Relaxed structures: Pm-3n Nb3Te(100) on Pca21 ZrO2(100)

1 cell of Nb3Te(100) on 1 of ZrO2(100), with [001] along [010]; the film is strained by −3.2% and −3.6% in the plane and +1.9% along its normal. The learned potential PET-MAD placed the film on the substrate, for up to three pairs of terminations. DFT then relaxed up to 6 Å on each side of the interface, with the rest of the substrate held and the rest of the film rigid, and the same atoms of each slab alone.

The interface (15 Nb, 28 O, 5 Te and 14 Zr atoms), relaxed in r2SCAN+rVV10:
62
Lattice="5.0641 0 0 0 5.0854 0 0 0 44.8" pbc="T T F"
O 0.026 3.837 6.925
O 2.509 1.144 7.108
Zr 1.216 2.555 7.875
Zr 3.831 5.036 8.031
O 2.74 3.485 8.73
O 0.097 1.267 8.986
O 0.111 3.8 9.523
O 2.765 0.863 9.853
Zr 3.851 2.543 10.472
Zr 1.19 5.065 10.759
O 2.205 3.311 11.355
O 4.886 1.264 11.773
O 4.88 3.803 12.094
O 2.175 0.709 12.565
Zr 1.179 2.551 13.101
Zr 3.885 0.008 13.426
O 2.889 3.252 13.962
O 0.195 1.272 14.489
O 0.195 3.814 14.674
O 2.889 0.709 15.201
Zr 3.885 2.551 15.737
Zr 1.179 0.008 16.062
O 2.175 3.252 16.598
O 4.869 1.272 17.125
O 4.869 3.814 17.31
O 2.175 0.709 17.837
Zr 1.179 2.551 18.373
Zr 3.885 0.008 18.698
O 2.889 3.252 19.234
O 0.177 1.271 19.729
O 0.208 3.822 19.945
O 2.87 0.704 20.519
Zr 3.892 2.536 21.003
Zr 1.184 5.052 21.344
O 2.211 3.278 21.92
O 4.91 1.227 22.317
O 4.835 3.73 22.537
O 2.119 0.723 23.357
Zr 1.139 2.569 23.676
Zr 3.945 5.024 23.892
O 2.733 3.486 24.632
O 4.961 1.342 24.957
Nb 1.485 4.998 25.526
Nb 4.171 3.648 26.918
Nb 4.195 0.996 26.963
Te 1.66 2.342 27.099
Nb 1.618 4.854 28.288
Nb 0.361 2.318 29.677
Nb 2.885 2.313 29.686
Te 4.151 4.853 29.685
Nb 1.616 4.858 31.003
Nb 4.149 1.036 32.368
Te 1.617 2.319 32.366
Nb 4.15 3.599 32.367
Nb 1.619 4.862 33.725
Te 4.151 4.86 34.948
Nb 0.36 2.318 35.067
Nb 2.874 2.317 35.069
Nb 1.62 4.86 36.462
Nb 4.151 0.991 37.506
Nb 4.15 3.65 37.508
Te 1.618 2.316 37.95

The strained slab of Pm-3n Nb3Te(100) alone (15 Nb and 5 Te atoms), relaxed in r2SCAN+rVV10:
20
Lattice="5.0641 0 0 0 5.0854 0 0 0 25.6" pbc="T T F"
Nb 1.586 4.768 6.696
Te 1.588 2.226 7.779
Nb 4.12 0.903 7.944
Nb 4.12 3.549 7.944
Nb 1.588 4.769 9.242
Nb 0.341 2.226 10.558
Nb 2.835 2.226 10.558
Te 4.12 4.769 10.607
Nb 1.588 4.769 11.93
Nb 4.12 0.944 13.284
Te 1.588 2.227 13.283
Nb 4.12 3.507 13.284
Nb 1.59 4.769 14.642
Te 4.122 4.768 15.865
Nb 0.331 2.225 15.984
Nb 2.844 2.224 15.986
Nb 1.591 4.768 17.379
Nb 4.121 0.898 18.422
Nb 4.121 3.558 18.425
Te 1.589 2.223 18.867

The interface (15 Nb, 28 O, 5 Te and 14 Zr atoms), relaxed in r2SCAN+rVV10:
62
Lattice="5.0641 0 0 0 5.0854 0 0 0 44.8" pbc="T T F"
O 0.026 3.837 6.663
O 2.509 1.144 6.846
Zr 1.216 2.555 7.613
Zr 3.831 5.036 7.769
O 2.74 3.485 8.468
O 0.097 1.267 8.724
O 0.111 3.8 9.261
O 2.765 0.863 9.591
Zr 3.851 2.543 10.21
Zr 1.19 5.065 10.497
O 2.205 3.311 11.093
O 4.886 1.264 11.511
O 4.88 3.803 11.832
O 2.175 0.709 12.304
Zr 1.179 2.551 12.84
Zr 3.885 0.008 13.164
O 2.889 3.252 13.7
O 0.195 1.272 14.227
O 0.195 3.814 14.412
O 2.889 0.709 14.939
Zr 3.885 2.551 15.475
Zr 1.179 0.008 15.8
O 2.175 3.252 16.336
O 4.869 1.272 16.863
O 4.869 3.814 17.048
O 2.175 0.709 17.575
Zr 1.179 2.551 18.111
Zr 3.885 0.008 18.436
O 2.889 3.252 18.972
O 0.19 1.269 19.475
O 0.179 3.818 19.716
O 2.879 0.725 20.227
Zr 3.872 2.548 20.759
Zr 1.184 5.076 21.067
O 2.204 3.285 21.593
O 4.868 1.256 22.08
O 4.944 3.842 22.433
O 2.137 0.725 22.924
Zr 1.157 2.484 23.425
Zr 3.863 0.025 23.668
O 2.913 3.351 24.096
O 4.755 1.541 24.722
Nb 3.163 2.739 26.029
Te 1.866 0.115 26.36
Nb 0.58 2.628 26.448
Nb 4.382 0.016 27.547
Nb 1.824 1.316 28.996
Te 4.337 2.586 28.977
Nb 1.825 3.878 28.991
Nb 4.358 0.054 30.286
Te 1.821 0.036 31.657
Nb 0.545 2.579 31.657
Nb 3.096 2.581 31.657
Nb 4.353 0.037 32.998
Te 4.353 2.581 34.281
Nb 1.82 1.292 34.357
Nb 1.82 3.869 34.358
Nb 4.355 0.039 35.681
Nb 0.504 2.584 36.92
Nb 3.13 2.585 36.918
Te 1.821 0.042 37.183
Nb 4.351 0.038 38.216

The strained slab of Pm-3n Nb3Te(100) alone (15 Nb and 5 Te atoms), relaxed in r2SCAN+rVV10:
20
Lattice="5.0641 0 0 0 5.0854 0 0 0 25.6" pbc="T T F"
Te 1.716 0.078 6.696
Nb 0.391 2.621 7.144
Nb 3.041 2.621 7.144
Nb 4.248 0.078 8.159
Nb 1.716 1.329 9.591
Nb 1.716 3.913 9.59
Te 4.248 2.621 9.682
Nb 4.248 0.079 10.923
Te 1.717 0.078 12.308
Nb 0.441 2.62 12.307
Nb 2.991 2.622 12.307
Nb 4.248 0.079 13.649
Te 4.248 2.623 14.932
Nb 1.715 1.333 15.008
Nb 1.715 3.91 15.009
Nb 4.25 0.081 16.332
Nb 0.399 2.625 17.571
Nb 3.025 2.627 17.569
Te 1.716 0.083 17.834
Nb 4.246 0.08 18.867
